Relaxed structures: P4/mmm TiAlN2(001) [rock salt (100)] on P63/mmc Mg(0001)

15 cells of TiAlN2(001) on 15 of Mg(0001), with [130] along [11-20]; the film is strained by +2.0% and −1.9% in the plane and +0.3% along its normal. The learned potential PET-MAD placed the film on the substrate, for up to three pairs of terminations. DFT then relaxed up to 6 Å on each side of the interface, with the rest of the substrate held and the rest of the film rigid, and the same atoms of each slab alone.

The interface (45 Al, 75 Mg, 90 N and 45 Ti atoms), relaxed in r2SCAN+rVV10:
255
Lattice="-9.4253 0 0 4.7126 -13.6042 0 0 0 38.4" pbc="T T F"
Mg -3.142 -12.697 7.553
Mg 0 -12.697 7.553
Mg 3.142 -12.697 7.553
Mg -4.713 -9.976 7.553
Mg -1.571 -9.976 7.553
Mg 1.571 -9.976 7.553
Mg -6.283 -7.255 7.553
Mg -3.142 -7.255 7.553
Mg 0 -7.255 7.553
Mg -4.712 -4.534 7.553
Mg -1.571 -4.534 7.553
Mg 1.571 -4.534 7.553
Mg -6.283 -1.814 7.553
Mg -3.142 -1.814 7.553
Mg 0 -1.814 7.553
Mg -4.711 -11.791 10.169
Mg -1.57 -11.791 10.169
Mg 1.572 -11.791 10.169
Mg -6.282 -9.07 10.169
Mg -3.14 -9.07 10.169
Mg 0.001 -9.07 10.169
Mg -4.711 -6.35 10.169
Mg -1.57 -6.35 10.169
Mg 1.572 -6.35 10.169
Mg -6.282 -3.629 10.169
Mg -3.14 -3.629 10.169
Mg 0.001 -3.629 10.169
Mg -7.853 -0.908 10.169
Mg -4.711 -0.908 10.169
Mg -1.57 -0.908 10.169
Mg -3.142 -12.697 12.766
Mg 0 -12.697 12.766
Mg 3.142 -12.697 12.766
Mg -4.713 -9.976 12.766
Mg -1.571 -9.976 12.766
Mg 1.571 -9.976 12.766
Mg -6.284 -7.256 12.766
Mg -3.142 -7.256 12.766
Mg 0 -7.256 12.766
Mg -4.713 -4.535 12.766
Mg -1.571 -4.535 12.766
Mg 1.571 -4.535 12.766
Mg -6.284 -1.814 12.766
Mg -3.142 -1.814 12.766
Mg 0 -1.814 12.766
Mg 1.585 -6.44 15.248
Mg 1.468 -11.712 15.327
Mg -0.153 -9.133 15.313
Mg 3.051 -8.988 15.284
Mg -1.523 -6.389 15.316
Mg -4.63 -6.288 15.259
Mg -6.17 -3.705 15.307
Mg -4.684 -0.909 15.328
Mg -1.712 -11.854 15.425
Mg -3.257 -9.022 15.371
Mg 0.144 -3.743 15.443
Mg -2.966 -3.566 15.38
Mg -4.827 -11.675 15.481
Mg -7.827 -1.02 15.481
Mg -1.515 -0.812 15.463
Mg -4.068 -13.177 18.111
Mg 2.529 -12.389 18.097
Mg -0.216 -11.261 18.065
Mg -3.085 -10.488 18.091
Mg -5.931 -9.698 18.136
Mg 0.763 -8.53 18.078
Mg -2.178 -7.746 18.055
Mg -5.124 -6.97 18.102
Mg 1.57 -5.782 18.137
Mg -1.312 -4.975 18.068
Mg -4.236 -4.226 18.052
Mg -6.969 -3.071 18.123
Mg -0.357 -2.252 18.102
Mg -3.214 -1.495 18.067
Mg -5.959 -0.375 18.09
Ti 0.625 -13.179 20.345
Ti 1.576 -10.459 20.347
Ti -1.241 -9.539 20.34
Ti -4.08 -8.654 20.342
Ti 2.512 -7.737 20.347
Ti -0.319 -6.819 20.34
Ti -3.16 -5.933 20.337
Ti -5.983 -5.014 20.344
Ti -5.041 -2.294 20.344
Ti -2.184 -12.257 20.351
Ti -5.023 -11.378 20.359
Ti 0.613 -4.092 20.353
Ti -2.228 -3.212 20.35
Ti -7.857 -1.371 20.357
Ti -1.273 -0.493 20.359
N -4.087 -13.178 20.491
N 2.513 -12.28 20.494
N -0.306 -11.358 20.491
N -3.135 -10.458 20.489
N -5.966 -9.561 20.501
N 0.632 -8.637 20.497
N -2.2 -7.735 20.479
N -5.034 -6.836 20.492
N 1.56 -5.913 20.5
N -1.272 -5.012 20.483
N -4.101 -4.113 20.485
N -6.926 -3.191 20.496
N -0.33 -2.292 20.49
N -3.154 -1.394 20.488
N -5.972 -0.472 20.491
Al -4.086 -13.177 22.486
N 0.625 -13.179 22.526
N -2.199 -12.268 22.527
Al 2.508 -12.275 22.485
N -5.027 -11.368 22.529
Al -0.311 -11.36 22.483
Al -3.139 -10.455 22.482
N 1.57 -10.458 22.527
Al -5.97 -9.554 22.483
N -1.258 -9.548 22.524
N -4.085 -8.645 22.525
Al 0.628 -8.639 22.481
Al -2.203 -7.735 22.477
N 2.51 -7.736 22.527
Al -5.034 -6.833 22.479
N -0.322 -6.826 22.523
N -3.15 -5.924 22.522
Al 1.564 -5.918 22.481
N -5.977 -5.014 22.526
Al -1.268 -5.016 22.479
Al -4.098 -4.113 22.481
N 0.617 -4.103 22.527
Al -6.919 -3.197 22.483
N -2.211 -3.204 22.525
N -5.035 -2.293 22.525
Al -0.324 -2.294 22.484
N -7.861 -1.384 22.529
Al -3.154 -1.392 22.484
Al -5.971 -0.476 22.484
N -1.263 -0.483 22.528
N -4.089 -13.178 24.62
Ti 0.624 -13.178 24.604
Ti -2.202 -12.27 24.604
N 2.509 -12.271 24.62
Ti -5.03 -11.364 24.604
N -0.318 -11.363 24.619
N -3.145 -10.456 24.62
Ti 1.567 -10.457 24.603
N -5.973 -9.55 24.619
Ti -1.26 -9.548 24.602
Ti -4.088 -8.643 24.602
N 0.624 -8.642 24.618
N -2.204 -7.736 24.619
Ti 2.509 -7.736 24.602
N -5.032 -6.829 24.619
Ti -0.32 -6.828 24.602
Ti -3.147 -5.923 24.602
N 1.565 -5.922 24.618
Ti -5.975 -5.015 24.603
N -1.264 -5.015 24.619
N -4.091 -4.109 24.619
Ti 0.621 -4.108 24.603
N -6.918 -3.201 24.619
Ti -2.207 -3.202 24.603
Ti -5.033 -2.295 24.604
N -0.321 -2.294 24.62
Ti -7.86 -1.387 24.604
N -3.148 -1.388 24.62
N -5.974 -0.48 24.62
Ti -1.263 -0.481 24.604
Al -4.089 -13.177 26.698
N 0.623 -13.177 26.698
N -2.204 -12.271 26.698
Al 2.508 -12.271 26.698
N -5.032 -11.364 26.698
Al -0.319 -11.364 26.698
Al -3.147 -10.457 26.698
N 1.566 -10.457 26.698
Al -5.974 -9.55 26.698
N -1.262 -9.55 26.698
N -4.089 -8.643 26.698
Al 0.623 -8.643 26.698
Al -2.204 -7.736 26.698
N 2.508 -7.736 26.698
Al -5.032 -6.829 26.698
N -0.319 -6.829 26.698
N -3.147 -5.922 26.698
Al 1.566 -5.922 26.698
N -5.974 -5.015 26.698
Al -1.262 -5.015 26.698
Al -4.089 -4.108 26.698
N 0.623 -4.108 26.698
Al -6.917 -3.201 26.698
N -2.204 -3.201 26.698
N -5.032 -2.294 26.698
Al -0.319 -2.294 26.698
N -7.859 -1.387 26.698
Al -3.147 -1.387 26.698
Al -5.974 -0.48 26.698
N -1.262 -0.48 26.698
N -4.09 -13.178 28.775
Ti 0.623 -13.177 28.781
Ti -2.204 -12.271 28.781
N 2.508 -12.271 28.775
Ti -5.032 -11.364 28.781
N -0.32 -11.364 28.775
N -3.147 -10.457 28.775
Ti 1.566 -10.457 28.781
N -5.975 -9.55 28.775
Ti -1.262 -9.55 28.781
Ti -4.09 -8.643 28.781
N 0.623 -8.643 28.775
N -2.205 -7.736 28.775
Ti 2.508 -7.736 28.781
N -5.032 -6.829 28.775
Ti -0.319 -6.829 28.781
Ti -3.147 -5.922 28.781
N 1.565 -5.922 28.775
Ti -5.974 -5.015 28.781
N -1.262 -5.015 28.775
N -4.09 -4.108 28.775
Ti 0.623 -4.108 28.781
N -6.917 -3.201 28.775
Ti -2.204 -3.201 28.781
Ti -5.032 -2.294 28.781
N -0.32 -2.294 28.775
Ti -7.86 -1.387 28.781
N -3.147 -1.387 28.775
N -5.975 -0.48 28.775
Ti -1.262 -0.48 28.781
Al -4.088 -13.175 30.853
N 0.618 -13.176 30.939
N -2.21 -12.269 30.939
Al 2.509 -12.268 30.853
N -5.037 -11.362 30.939
Al -0.318 -11.361 30.853
Al -3.146 -10.454 30.853
N 1.56 -10.455 30.939
Al -5.973 -9.547 30.853
N -1.267 -9.548 30.939
N -4.095 -8.641 30.939
Al 0.624 -8.64 30.853
Al -2.203 -7.733 30.853
N 2.503 -7.734 30.939
Al -5.031 -6.826 30.853
N -0.325 -6.827 30.939
N -3.152 -5.92 30.939
Al 1.567 -5.919 30.853
N -5.98 -5.014 30.939
Al -1.261 -5.012 30.853
Al -4.088 -4.105 30.853
N 0.618 -4.107 30.939
Al -6.916 -3.199 30.853
N -2.21 -3.2 30.939
N -5.037 -2.293 30.939
Al -0.318 -2.292 30.853
N -7.865 -1.386 30.939
Al -3.146 -1.385 30.853
Al -5.973 -0.478 30.853
N -1.267 -0.479 30.939

The strained slab of P4/mmm TiAlN2(001) [rock salt (100)] alone (45 Al, 90 N and 45 Ti atoms), relaxed in r2SCAN+rVV10:
180
Lattice="-9.4253 0 0 4.7126 -13.6042 0 0 0 24" pbc="T T F"
N -4.088 -13.179 6.728
N 2.51 -12.273 6.728
N -0.318 -11.366 6.728
N -3.146 -10.459 6.728
N -5.973 -9.552 6.728
N 0.625 -8.645 6.728
N -2.203 -7.738 6.728
N -5.031 -6.831 6.728
N 1.567 -5.924 6.728
N -1.261 -5.017 6.728
N -4.088 -4.11 6.728
N -6.916 -3.203 6.728
N -0.318 -2.296 6.728
N -3.146 -1.389 6.728
N -5.973 -0.482 6.728
Ti 0.624 -13.179 6.774
Ti -2.203 -12.272 6.774
Ti -5.031 -11.366 6.774
Ti 1.567 -10.459 6.774
Ti -1.26 -9.552 6.774
Ti -4.088 -8.645 6.774
Ti 2.51 -7.738 6.774
Ti -0.318 -6.831 6.774
Ti -3.146 -5.924 6.774
Ti -5.973 -5.017 6.774
Ti 0.624 -4.11 6.774
Ti -2.203 -3.203 6.774
Ti -5.031 -2.296 6.774
Ti -7.858 -1.389 6.774
Ti -1.261 -0.482 6.774
Al -4.088 -13.179 8.814
N 0.624 -13.18 8.8
N -2.203 -12.272 8.8
Al 2.51 -12.272 8.814
N -5.031 -11.366 8.8
Al -0.318 -11.365 8.814
Al -3.145 -10.458 8.814
N 1.567 -10.458 8.8
Al -5.973 -9.552 8.814
N -1.26 -9.551 8.8
N -4.088 -8.645 8.8
Al 0.625 -8.645 8.814
Al -2.203 -7.738 8.814
N 2.51 -7.738 8.8
Al -5.03 -6.831 8.814
N -0.318 -6.831 8.8
N -3.146 -5.924 8.8
Al 1.567 -5.924 8.814
N -5.973 -5.017 8.8
Al -1.26 -5.017 8.814
Al -4.088 -4.11 8.814
N 0.625 -4.11 8.8
Al -6.915 -3.203 8.814
N -2.203 -3.203 8.8
N -5.03 -2.296 8.8
Al -0.318 -2.296 8.814
N -7.858 -1.389 8.8
Al -3.145 -1.389 8.814
Al -5.973 -0.482 8.814
N -1.26 -0.482 8.8
N -4.088 -13.18 10.89
Ti 0.625 -13.18 10.9
Ti -2.203 -12.273 10.9
N 2.51 -12.273 10.89
Ti -5.03 -11.366 10.9
N -0.318 -11.366 10.89
N -3.145 -10.459 10.89
Ti 1.567 -10.459 10.9
N -5.973 -9.552 10.89
Ti -1.26 -9.552 10.9
Ti -4.088 -8.645 10.9
N 0.625 -8.645 10.89
N -2.203 -7.738 10.89
Ti 2.51 -7.738 10.9
N -5.03 -6.831 10.89
Ti -0.318 -6.831 10.9
Ti -3.145 -5.924 10.9
N 1.567 -5.924 10.89
Ti -5.973 -5.017 10.9
N -1.26 -5.017 10.891
N -4.088 -4.11 10.89
Ti 0.625 -4.11 10.9
N -6.915 -3.203 10.89
Ti -2.203 -3.203 10.9
Ti -5.03 -2.296 10.9
N -0.318 -2.296 10.89
Ti -7.858 -1.389 10.9
N -3.145 -1.389 10.89
N -5.973 -0.482 10.89
Ti -1.26 -0.482 10.9
Al -4.087 -13.18 12.988
N 0.625 -13.18 12.988
N -2.202 -12.273 12.988
Al 2.51 -12.273 12.988
N -5.03 -11.366 12.988
Al -0.317 -11.366 12.988
Al -3.145 -10.459 12.988
N 1.568 -10.459 12.988
Al -5.973 -9.552 12.988
N -1.26 -9.552 12.988
N -4.087 -8.645 12.988
Al 0.625 -8.645 12.988
Al -2.202 -7.738 12.988
N 2.51 -7.738 12.988
Al -5.03 -6.831 12.988
N -0.317 -6.831 12.988
N -3.145 -5.924 12.988
Al 1.568 -5.924 12.988
N -5.973 -5.017 12.988
Al -1.26 -5.017 12.988
Al -4.087 -4.11 12.988
N 0.625 -4.11 12.988
Al -6.915 -3.203 12.988
N -2.202 -3.203 12.988
N -5.03 -2.296 12.988
Al -0.317 -2.296 12.988
N -7.858 -1.389 12.988
Al -3.145 -1.389 12.988
Al -5.973 -0.483 12.988
N -1.26 -0.483 12.988
N -4.088 -13.18 15.065
Ti 0.625 -13.18 15.071
Ti -2.203 -12.273 15.071
N 2.51 -12.273 15.065
Ti -5.03 -11.366 15.071
N -0.318 -11.366 15.065
N -3.145 -10.459 15.065
Ti 1.568 -10.459 15.071
N -5.973 -9.552 15.065
Ti -1.26 -9.552 15.071
Ti -4.088 -8.645 15.071
N 0.625 -8.645 15.065
N -2.203 -7.738 15.065
Ti 2.51 -7.738 15.071
N -5.03 -6.832 15.065
Ti -0.318 -6.831 15.071
Ti -3.145 -5.924 15.071
N 1.567 -5.925 15.065
Ti -5.973 -5.017 15.071
N -1.26 -5.018 15.065
N -4.088 -4.111 15.065
Ti 0.625 -4.11 15.071
N -6.915 -3.204 15.065
Ti -2.203 -3.203 15.071
Ti -5.03 -2.296 15.071
N -0.318 -2.297 15.065
Ti -7.858 -1.389 15.071
N -3.145 -1.39 15.065
N -5.973 -0.483 15.065
Ti -1.26 -0.482 15.071
Al -4.087 -13.177 17.143
Al 2.511 -12.27 17.143
Al -0.316 -11.363 17.143
Al -3.144 -10.456 17.143
Al -5.972 -9.55 17.143
Al 0.626 -8.643 17.143
Al -2.202 -7.736 17.143
Al -5.029 -6.829 17.143
Al 1.569 -5.922 17.143
Al -1.259 -5.015 17.143
Al -4.087 -4.108 17.143
Al -6.914 -3.201 17.143
Al -0.317 -2.294 17.143
Al -3.144 -1.387 17.143
Al -5.972 -0.48 17.143
N 0.619 -13.178 17.229
N -2.208 -12.271 17.229
N -5.036 -11.365 17.229
N 1.562 -10.458 17.229
N -1.266 -9.551 17.229
N -4.093 -8.644 17.229
N 2.505 -7.737 17.229
N -0.323 -6.83 17.229
N -3.151 -5.923 17.229
N -5.978 -5.016 17.229
N 0.62 -4.109 17.229
N -2.208 -3.202 17.229
N -5.036 -2.295 17.229
N -7.863 -1.388 17.229
N -1.266 -0.481 17.229

The interface (45 Al, 75 Mg, 90 N and 45 Ti atoms), relaxed in r2SCAN+rVV10:
255
Lattice="-9.4253 0 0 4.7126 -13.6042 0 0 0 38.4" pbc="T T F"
Mg -3.142 -12.697 7.691
Mg 0 -12.697 7.691
Mg 3.142 -12.697 7.691
Mg -4.713 -9.976 7.691
Mg -1.571 -9.976 7.691
Mg 1.571 -9.976 7.691
Mg -6.283 -7.255 7.691
Mg -3.142 -7.255 7.691
Mg 0 -7.255 7.691
Mg -4.712 -4.534 7.691
Mg -1.571 -4.534 7.691
Mg 1.571 -4.534 7.691
Mg -6.283 -1.814 7.691
Mg -3.142 -1.814 7.691
Mg 0 -1.814 7.691
Mg -4.711 -11.791 10.307
Mg -1.57 -11.791 10.307
Mg 1.572 -11.791 10.307
Mg -6.282 -9.07 10.307
Mg -3.14 -9.07 10.307
Mg 0.001 -9.07 10.307
Mg -4.711 -6.35 10.307
Mg -1.57 -6.35 10.307
Mg 1.572 -6.35 10.307
Mg -6.282 -3.629 10.307
Mg -3.14 -3.629 10.307
Mg 0.001 -3.629 10.307
Mg -7.853 -0.908 10.307
Mg -4.711 -0.908 10.307
Mg -1.57 -0.908 10.307
Mg -3.142 -12.697 12.905
Mg 0 -12.697 12.905
Mg 3.142 -12.697 12.905
Mg -4.713 -9.976 12.905
Mg -1.571 -9.976 12.905
Mg 1.571 -9.976 12.905
Mg -6.284 -7.256 12.905
Mg -3.142 -7.256 12.905
Mg 0 -7.256 12.905
Mg -4.713 -4.535 12.905
Mg -1.571 -4.535 12.905
Mg 1.571 -4.535 12.905
Mg -6.284 -1.814 12.905
Mg -3.142 -1.814 12.905
Mg 0 -1.814 12.905
Mg -4.65 -11.889 15.404
Mg -1.412 -11.707 15.39
Mg -0.144 -3.552 15.444
Mg -1.713 -0.966 15.44
Mg -7.937 -0.824 15.37
Mg 1.689 -11.801 15.458
Mg -3.027 -9.179 15.475
Mg 0.21 -8.96 15.529
Mg -1.585 -6.372 15.466
Mg -4.812 -0.831 15.47
Mg -6.106 -9.146 15.602
Mg -4.705 -6.413 15.618
Mg 1.608 -6.19 15.591
Mg -3.312 -3.653 15.575
Mg -6.428 -3.451 15.609
Mg 0.844 -13.035 18.139
Mg -1.183 -9.53 18.145
Mg -1.781 -2.838 18.14
Mg -0.847 -0.086 18.135
Mg -2.127 -12.264 18.17
Mg -4.782 -10.917 18.177
Mg 1.725 -10.266 18.156
Mg -3.841 -8.224 18.181
Mg -6.703 -7.559 18.181
Mg -0.13 -6.807 18.158
Mg -2.811 -5.548 18.163
Mg -5.673 -4.89 18.191
Mg 0.916 -4.105 18.182
Mg -4.699 -2.198 18.173
Mg -7.569 -1.409 18.204
Al -3.839 -12.988 20.383
N 0.872 -12.996 20.401
N -1.972 -12.106 20.416
Al 2.756 -12.061 20.352
Al -0.097 -11.201 20.354
N -4.789 -11.135 20.418
Al -2.915 -10.261 20.378
N 1.798 -10.266 20.407
N -1.038 -9.382 20.411
Al -5.738 -9.335 20.395
Al 0.845 -8.481 20.382
N -3.844 -8.418 20.42
N -6.673 -7.551 20.416
Al -1.957 -7.544 20.374
N -0.073 -6.67 20.413
Al -4.769 -6.62 20.407
Al 1.815 -5.768 20.397
N -2.877 -5.709 20.418
N -5.707 -4.843 20.42
Al -0.99 -4.828 20.368
N 0.894 -3.96 20.419
Al -3.799 -3.906 20.391
Al -6.644 -3.052 20.395
N -1.917 -2.994 20.413
N -4.76 -2.127 20.415
Al -0.042 -2.11 20.364
N -7.592 -1.238 20.424
Al -2.863 -1.183 20.352
Al -5.719 -0.323 20.36
N -0.988 -0.264 20.409
N -3.835 -12.99 22.514
Ti 0.877 -12.992 22.469
Ti -1.952 -12.09 22.47
N 2.759 -12.081 22.514
Ti -4.784 -11.171 22.474
N -0.071 -11.182 22.514
N -2.899 -10.271 22.519
Ti 1.81 -10.275 22.478
N -5.727 -9.359 22.521
Ti -1.017 -9.37 22.477
Ti -3.837 -8.451 22.483
N 0.871 -8.462 22.519
Ti -6.668 -7.552 22.49
N -1.952 -7.55 22.521
N -4.777 -6.639 22.526
Ti -0.069 -6.648 22.483
Ti -2.883 -5.73 22.483
N 1.822 -5.742 22.524
Ti -5.714 -4.83 22.49
N -1.002 -4.829 22.52
N -3.826 -3.919 22.522
Ti 0.882 -3.928 22.481
N -6.655 -3.022 22.523
Ti -1.937 -3.009 22.475
Ti -4.768 -2.107 22.477
N -0.057 -2.107 22.517
Ti -7.598 -1.208 22.473
N -2.886 -1.198 22.514
N -5.717 -0.299 22.516
Ti -1.005 -0.288 22.469
Al -3.834 -12.991 24.582
N 0.878 -12.992 24.6
N -1.951 -12.086 24.601
Al 2.762 -12.084 24.584
N -4.779 -11.176 24.602
Al -0.068 -11.181 24.585
Al -2.894 -10.272 24.584
N 1.817 -10.271 24.602
Al -5.722 -9.364 24.587
N -1.01 -9.366 24.602
N -3.836 -8.454 24.604
Al 0.873 -8.461 24.588
N -6.664 -7.551 24.605
Al -1.95 -7.55 24.588
Al -4.775 -6.641 24.59
N -0.065 -6.645 24.604
N -2.889 -5.733 24.604
Al 1.819 -5.738 24.59
N -5.718 -4.829 24.606
Al -1.004 -4.827 24.588
Al -3.829 -3.918 24.587
N 0.88 -3.924 24.604
Al -6.66 -3.015 24.587
N -1.945 -3.012 24.602
N -4.773 -2.107 24.603
Al -0.062 -2.106 24.584
N -7.603 -1.203 24.602
Al -2.888 -1.198 24.584
Al -5.719 -0.295 24.584
N -1.005 -0.291 24.6
N -3.834 -12.991 26.695
Ti 0.878 -12.991 26.695
Ti -1.949 -12.084 26.695
N 2.764 -12.084 26.695
Ti -4.777 -11.177 26.695
N -0.064 -11.177 26.695
N -2.892 -10.271 26.695
Ti 1.821 -10.271 26.695
N -5.719 -9.364 26.695
Ti -1.007 -9.364 26.695
Ti -3.834 -8.457 26.695
N 0.878 -8.457 26.695
Ti -6.662 -7.55 26.695
N -1.949 -7.55 26.695
N -4.777 -6.643 26.695
Ti -0.064 -6.643 26.695
Ti -2.892 -5.736 26.695
N 1.821 -5.736 26.695
Ti -5.719 -4.829 26.695
N -1.007 -4.829 26.695
N -3.834 -3.922 26.695
Ti 0.878 -3.922 26.695
N -6.662 -3.015 26.695
Ti -1.949 -3.015 26.695
Ti -4.777 -2.108 26.695
N -0.064 -2.108 26.695
Ti -7.604 -1.201 26.695
N -2.892 -1.201 26.695
N -5.719 -0.294 26.695
Ti -1.007 -0.294 26.695
Al -3.832 -12.99 28.774
N 0.877 -12.991 28.773
N -1.951 -12.084 28.773
Al 2.765 -12.083 28.774
N -4.778 -11.177 28.773
Al -0.062 -11.176 28.774
Al -2.89 -10.269 28.774
N 1.819 -10.27 28.773
Al -5.717 -9.362 28.774
N -1.008 -9.363 28.773
N -3.836 -8.456 28.773
Al 0.88 -8.456 28.774
N -6.663 -7.549 28.773
Al -1.947 -7.548 28.774
Al -4.775 -6.642 28.774
N -0.066 -6.642 28.773
N -2.893 -5.735 28.773
Al 1.823 -5.735 28.774
N -5.721 -4.828 28.773
Al -1.005 -4.828 28.774
Al -3.832 -3.921 28.774
N 0.877 -3.921 28.773
Al -6.66 -3.014 28.774
N -1.951 -3.014 28.773
N -4.778 -2.107 28.773
Al -0.062 -2.107 28.774
N -7.606 -1.2 28.773
Al -2.89 -1.2 28.774
Al -5.717 -0.293 28.774
N -1.008 -0.293 28.773
N -3.839 -12.992 30.828
Ti 0.873 -12.992 30.779
Ti -1.954 -12.085 30.779
N 2.759 -12.085 30.828
Ti -4.782 -11.178 30.779
N -0.069 -11.178 30.828
N -2.896 -10.271 30.828
Ti 1.816 -10.271 30.779
N -5.724 -9.364 30.828
Ti -1.012 -9.364 30.779
Ti -3.839 -8.457 30.779
N 0.874 -8.457 30.828
Ti -6.667 -7.55 30.779
N -1.954 -7.55 30.828
N -4.781 -6.643 30.828
Ti -0.069 -6.643 30.779
Ti -2.897 -5.736 30.779
N 1.816 -5.736 30.828
Ti -5.725 -4.83 30.779
N -1.011 -4.829 30.828
N -3.839 -3.922 30.828
Ti 0.873 -3.922 30.779
N -6.667 -3.015 30.828
Ti -1.954 -3.016 30.779
Ti -4.782 -2.109 30.779
N -0.069 -2.108 30.828
Ti -7.609 -1.202 30.779
N -2.896 -1.201 30.828
N -5.724 -0.294 30.828
Ti -1.012 -0.295 30.779

The strained slab of P4/mmm TiAlN2(001) [rock salt (100)] alone (45 Al, 90 N and 45 Ti atoms), relaxed in r2SCAN+rVV10:
180
Lattice="-9.4253 0 0 4.7126 -13.6042 0 0 0 24" pbc="T T F"
N 0.88 -12.986 6.742
N -1.948 -12.079 6.742
N -4.776 -11.172 6.742
N 1.822 -10.265 6.742
N -1.006 -9.358 6.742
N -3.833 -8.451 6.742
N -6.661 -7.544 6.742
N -0.063 -6.637 6.742
N -2.891 -5.73 6.742
N -5.718 -4.823 6.742
N 0.879 -3.916 6.742
N -1.948 -3.009 6.742
N -4.776 -2.102 6.742
N -7.603 -1.195 6.742
N -1.006 -0.288 6.742
Al -3.833 -12.985 6.851
Al 2.765 -12.079 6.851
Al -0.063 -11.171 6.851
Al -2.89 -10.265 6.851
Al -5.718 -9.358 6.851
Al 0.88 -8.451 6.851
Al -1.948 -7.544 6.851
Al -4.775 -6.637 6.851
Al 1.823 -5.73 6.851
Al -1.005 -4.823 6.851
Al -3.833 -3.916 6.851
Al -6.66 -3.009 6.851
Al -0.062 -2.102 6.851
Al -2.89 -1.195 6.851
Al -5.718 -0.288 6.851
N -3.832 -12.986 8.9
Ti 0.88 -12.986 8.901
Ti -1.947 -12.079 8.901
N 2.765 -12.079 8.9
Ti -4.775 -11.172 8.901
N -0.062 -11.172 8.9
N -2.89 -10.265 8.9
Ti 1.823 -10.265 8.901
N -5.717 -9.358 8.9
Ti -1.005 -9.358 8.901
Ti -3.832 -8.451 8.901
N 0.88 -8.451 8.9
Ti -6.66 -7.544 8.901
N -1.947 -7.544 8.9
N -4.775 -6.637 8.9
Ti -0.062 -6.637 8.901
Ti -2.89 -5.73 8.901
N 1.823 -5.73 8.9
Ti -5.717 -4.823 8.901
N -1.005 -4.823 8.9
N -3.832 -3.916 8.9
Ti 0.88 -3.916 8.901
N -6.66 -3.009 8.9
Ti -1.947 -3.009 8.901
Ti -4.775 -2.102 8.901
N -0.062 -2.102 8.9
Ti -7.603 -1.195 8.901
N -2.89 -1.195 8.9
N -5.717 -0.288 8.9
Ti -1.005 -0.288 8.901
Al -3.832 -12.986 10.995
N 0.88 -12.986 11.002
N -1.947 -12.079 11.002
Al 2.766 -12.079 10.995
N -4.775 -11.172 11.002
Al -0.062 -11.172 10.995
Al -2.89 -10.265 10.995
N 1.823 -10.265 11.002
Al -5.717 -9.358 10.995
N -1.005 -9.358 11.002
N -3.832 -8.451 11.002
Al 0.881 -8.451 10.995
N -6.66 -7.544 11.002
Al -1.947 -7.544 10.995
Al -4.775 -6.637 10.995
N -0.062 -6.637 11.002
N -2.89 -5.73 11.002
Al 1.823 -5.73 10.995
N -5.717 -4.823 11.002
Al -1.005 -4.823 10.995
Al -3.832 -3.916 10.995
N 0.88 -3.916 11.002
Al -6.66 -3.009 10.995
N -1.947 -3.009 11.002
N -4.775 -2.103 11.002
Al -0.062 -2.103 10.995
N -7.602 -1.196 11.002
Al -2.89 -1.195 10.995
Al -5.717 -0.289 10.995
N -1.005 -0.289 11.002
N -3.832 -12.986 13.093
Ti 0.881 -12.986 13.093
Ti -1.947 -12.079 13.093
N 2.766 -12.079 13.093
Ti -4.775 -11.172 13.093
N -0.062 -11.172 13.093
N -2.889 -10.265 13.093
Ti 1.823 -10.265 13.093
N -5.717 -9.358 13.093
Ti -1.004 -9.358 13.093
Ti -3.832 -8.451 13.093
N 0.881 -8.451 13.093
Ti -6.66 -7.545 13.093
N -1.947 -7.545 13.093
N -4.775 -6.638 13.093
Ti -0.062 -6.638 13.093
Ti -2.89 -5.731 13.093
N 1.823 -5.731 13.093
Ti -5.717 -4.824 13.093
N -1.005 -4.824 13.093
N -3.832 -3.917 13.093
Ti 0.881 -3.917 13.093
N -6.66 -3.01 13.093
Ti -1.947 -3.01 13.093
Ti -4.775 -2.103 13.093
N -0.062 -2.103 13.093
Ti -7.602 -1.196 13.093
N -2.89 -1.196 13.093
N -5.717 -0.289 13.093
Ti -1.004 -0.289 13.093
Al -3.83 -12.985 15.172
N 0.879 -12.986 15.171
N -1.949 -12.079 15.171
Al 2.767 -12.078 15.172
N -4.776 -11.172 15.171
Al -0.06 -11.171 15.172
Al -2.888 -10.264 15.172
N 1.822 -10.265 15.171
Al -5.715 -9.357 15.172
N -1.006 -9.358 15.171
N -3.834 -8.451 15.171
Al 0.883 -8.45 15.172
N -6.661 -7.544 15.171
Al -1.945 -7.543 15.172
Al -4.773 -6.636 15.172
N -0.064 -6.637 15.171
N -2.891 -5.73 15.171
Al 1.825 -5.729 15.172
N -5.719 -4.823 15.171
Al -1.003 -4.823 15.172
Al -3.83 -3.916 15.172
N 0.879 -3.916 15.171
Al -6.658 -3.009 15.172
N -1.949 -3.009 15.171
N -4.776 -2.102 15.171
Al -0.06 -2.102 15.172
N -7.604 -1.195 15.171
Al -2.888 -1.195 15.172
Al -5.715 -0.288 15.172
N -1.006 -0.288 15.171
N -3.837 -12.987 17.227
Ti 0.875 -12.987 17.178
Ti -1.952 -12.08 17.178
N 2.761 -12.08 17.227
Ti -4.78 -11.173 17.178
N -0.067 -11.173 17.227
N -2.894 -10.266 17.227
Ti 1.818 -10.266 17.178
N -5.722 -9.359 17.227
Ti -1.01 -9.359 17.178
Ti -3.837 -8.452 17.178
N 0.876 -8.452 17.227
Ti -6.665 -7.545 17.178
N -1.952 -7.545 17.227
N -4.779 -6.638 17.227
Ti -0.067 -6.638 17.178
Ti -2.895 -5.731 17.178
N 1.819 -5.731 17.227
Ti -5.722 -4.824 17.178
N -1.009 -4.824 17.227
N -3.837 -3.917 17.227
Ti 0.875 -3.917 17.178
N -6.664 -3.01 17.227
Ti -1.952 -3.01 17.178
Ti -4.78 -2.103 17.178
N -0.067 -2.103 17.227
Ti -7.607 -1.197 17.178
N -2.894 -1.196 17.227
N -5.722 -0.289 17.227
Ti -1.01 -0.29 17.178
